Relaxed structures: RbTaF6

In RbTaF6, every Rb atom was replaced by Na, K or Cs. Each began in the structure of RbTaF6, and the atoms and the lattice relaxed within its symmetry.

RbTaF6 (Fm-3m), relaxed in PBEsol (VASP) (doubtful: two programs disagree under PBEsol):
{"group": "Fm-3m", "cell": {"a": 9.388}, "sites": [["F", "24e", 0, 0, 0.2962], ["Rb", "4a", 0, 0, 0], ["Ta", "4b", 0, 0, 0.5]]}

RbTaF6 (Fm-3m), relaxed in PBEsol+D3(BJ)-ATM (our DFT code):
{"group": "Fm-3m", "cell": {"a": 9.334}, "sites": [["F", "24e", 0, 0, 0.2957], ["Rb", "4a", 0, 0, 0], ["Ta", "4b", 0, 0, 0.5]]}

RbTaF6 (Fm-3m), relaxed in TM (VASP):
{"group": "Fm-3m", "cell": {"a": 9.384}, "sites": [["F", "24e", 0, 0, 0.2953], ["Rb", "4a", 0, 0, 0], ["Ta", "4b", 0, 0, 0.5]]}

RbTaF6 (Fm-3m), relaxed in SCAN (VASP):
{"group": "Fm-3m", "cell": {"a": 9.373}, "sites": [["F", "24e", 0, 0, 0.2966], ["Rb", "4a", 0, 0, 0], ["Ta", "4b", 0, 0, 0.5]]}

RbTaF6 (Fm-3m), relaxed in HSE06 (VASP):
{"group": "Fm-3m", "cell": {"a": 9.46}, "sites": [["F", "24e", 0, 0, 0.2984], ["Rb", "4a", 0, 0, 0], ["Ta", "4b", 0, 0, 0.5]]}

RbTaF6 (Fm-3m), relaxed in B3PW91 (VASP):
{"group": "Fm-3m", "cell": {"a": 9.546}, "sites": [["F", "24e", 0, 0, 0.2998], ["Rb", "4a", 0, 0, 0], ["Ta", "4b", 0, 0, 0.5]]}

NaTaF6 (Fm-3m), relaxed in r2SCAN (our DFT code):
{"group": "Fm-3m", "cell": {"a": 8.353}, "sites": [["F", "24e", 0, 0, 0.2719], ["Na", "4a", 0, 0, 0], ["Ta", "4b", 0, 0, 0.5]]}

NaTaF6 (Fm-3m), relaxed in PBEsol (VASP):
{"group": "Fm-3m", "cell": {"a": 8.4}, "sites": [["F", "24e", 0, 0, 0.2724], ["Na", "4a", 0, 0, 0], ["Ta", "4b", 0, 0, 0.5]]}

NaTaF6 (Fm-3m), relaxed in PBEsol+D3(BJ)-ATM (our DFT code):
{"group": "Fm-3m", "cell": {"a": 8.356}, "sites": [["F", "24e", 0, 0, 0.272], ["Na", "4a", 0, 0, 0], ["Ta", "4b", 0, 0, 0.5]]}

NaTaF6 (Fm-3m), relaxed in TM (VASP):
{"group": "Fm-3m", "cell": {"a": 8.327}, "sites": [["F", "24e", 0, 0, 0.2696], ["Na", "4a", 0, 0, 0], ["Ta", "4b", 0, 0, 0.5]]}

NaTaF6 (Fm-3m), relaxed in SCAN (VASP):
{"group": "Fm-3m", "cell": {"a": 8.292}, "sites": [["F", "24e", 0, 0, 0.2702], ["Na", "4a", 0, 0, 0], ["Ta", "4b", 0, 0, 0.5]]}

NaTaF6 (Fm-3m), relaxed in B3PW91 (VASP):
{"group": "Fm-3m", "cell": {"a": 8.502}, "sites": [["F", "24e", 0, 0, 0.2753], ["Na", "4a", 0, 0, 0], ["Ta", "4b", 0, 0, 0.5]]}

KTaF6 (Fm-3m), relaxed in PBEsol+D3(BJ)-ATM (our DFT code):
{"group": "Fm-3m", "cell": {"a": 9.028}, "sites": [["F", "24e", 0, 0, 0.2888], ["K", "4a", 0, 0, 0], ["Ta", "4b", 0, 0, 0.5]]}

KTaF6 (Fm-3m), relaxed in TM (VASP):
{"group": "Fm-3m", "cell": {"a": 9.058}, "sites": [["F", "24e", 0, 0, 0.288], ["K", "4a", 0, 0, 0], ["Ta", "4b", 0, 0, 0.5]]}

KTaF6 (Fm-3m), relaxed in SCAN (VASP):
{"group": "Fm-3m", "cell": {"a": 9.041}, "sites": [["F", "24e", 0, 0, 0.2891], ["K", "4a", 0, 0, 0], ["Ta", "4b", 0, 0, 0.5]]}

CsTaF6 (Fm-3m), relaxed in r2SCAN (our DFT code) (doubtful: two programs disagree under PBEsol):
{"group": "Fm-3m", "cell": {"a": 9.851}, "sites": [["Cs", "4a", 0, 0, 0], ["F", "24e", 0, 0, 0.3064], ["Ta", "4b", 0, 0, 0.5]]}

CsTaF6 (Fm-3m), relaxed in PBEsol (VASP) (doubtful: two programs disagree under PBEsol):
{"group": "Fm-3m", "cell": {"a": 9.751}, "sites": [["Cs", "4a", 0, 0, 0], ["F", "24e", 0, 0, 0.3038], ["Ta", "4b", 0, 0, 0.5]]}

CsTaF6 (Fm-3m), relaxed in PBEsol+D3(BJ)-ATM (our DFT code):
{"group": "Fm-3m", "cell": {"a": 9.703}, "sites": [["Cs", "4a", 0, 0, 0], ["F", "24e", 0, 0, 0.3034], ["Ta", "4b", 0, 0, 0.5]]}

CsTaF6 (Fm-3m), relaxed in TM (VASP):
{"group": "Fm-3m", "cell": {"a": 9.769}, "sites": [["Cs", "4a", 0, 0, 0], ["F", "24e", 0, 0, 0.3034], ["Ta", "4b", 0, 0, 0.5]]}

CsTaF6 (Fm-3m), relaxed in SCAN (VASP):
{"group": "Fm-3m", "cell": {"a": 9.775}, "sites": [["Cs", "4a", 0, 0, 0], ["F", "24e", 0, 0, 0.3049], ["Ta", "4b", 0, 0, 0.5]]}

CsTaF6 (Fm-3m), relaxed in HSE06 (VASP):
{"group": "Fm-3m", "cell": {"a": 9.849}, "sites": [["Cs", "4a", 0, 0, 0], ["F", "24e", 0, 0, 0.3063], ["Ta", "4b", 0, 0, 0.5]]}

KTaF6 (Fm-3m), held on the lattice of RbTaF6, relaxed in r2SCAN (our DFT code) (doubtful: two programs disagree under PBEsol):
{"group": "Fm-3m", "cell": {"a": 9.438}, "sites": [["F", "24e", 0, 0, 0.2975], ["K", "4a", 0, 0, 0], ["Ta", "4b", 0, 0, 0.5]]}

KTaF6 (Fm-3m), held on the lattice of RbTaF6, relaxed in PBEsol (VASP) (doubtful: two programs disagree under PBEsol):
{"group": "Fm-3m", "cell": {"a": 9.387}, "sites": [["F", "24e", 0, 0, 0.2957], ["K", "4a", 0, 0, 0], ["Ta", "4b", 0, 0, 0.5]]}

KTaF6 (Fm-3m), held on the lattice of RbTaF6, relaxed in PBEsol+D3(BJ)-ATM (our DFT code):
{"group": "Fm-3m", "cell": {"a": 9.334}, "sites": [["F", "24e", 0, 0, 0.2952], ["K", "4a", 0, 0, 0], ["Ta", "4b", 0, 0, 0.5]]}

KTaF6 (Fm-3m), held on the lattice of RbTaF6, relaxed in TM (VASP):
{"group": "Fm-3m", "cell": {"a": 9.385}, "sites": [["F", "24e", 0, 0, 0.2948], ["K", "4a", 0, 0, 0], ["Ta", "4b", 0, 0, 0.5]]}

KTaF6 (Fm-3m), held on the lattice of RbTaF6, relaxed in SCAN (VASP):
{"group": "Fm-3m", "cell": {"a": 9.372}, "sites": [["F", "24e", 0, 0, 0.296], ["K", "4a", 0, 0, 0], ["Ta", "4b", 0, 0, 0.5]]}

KTaF6 (Fm-3m), held on the lattice of RbTaF6, relaxed in HSE06 (VASP):
{"group": "Fm-3m", "cell": {"a": 9.46}, "sites": [["F", "24e", 0, 0, 0.2979], ["K", "4a", 0, 0, 0], ["Ta", "4b", 0, 0, 0.5]]}

KTaF6 (Fm-3m), held on the lattice of RbTaF6, relaxed in B3PW91 (VASP):
{"group": "Fm-3m", "cell": {"a": 9.548}, "sites": [["F", "24e", 0, 0, 0.2994], ["K", "4a", 0, 0, 0], ["Ta", "4b", 0, 0, 0.5]]}
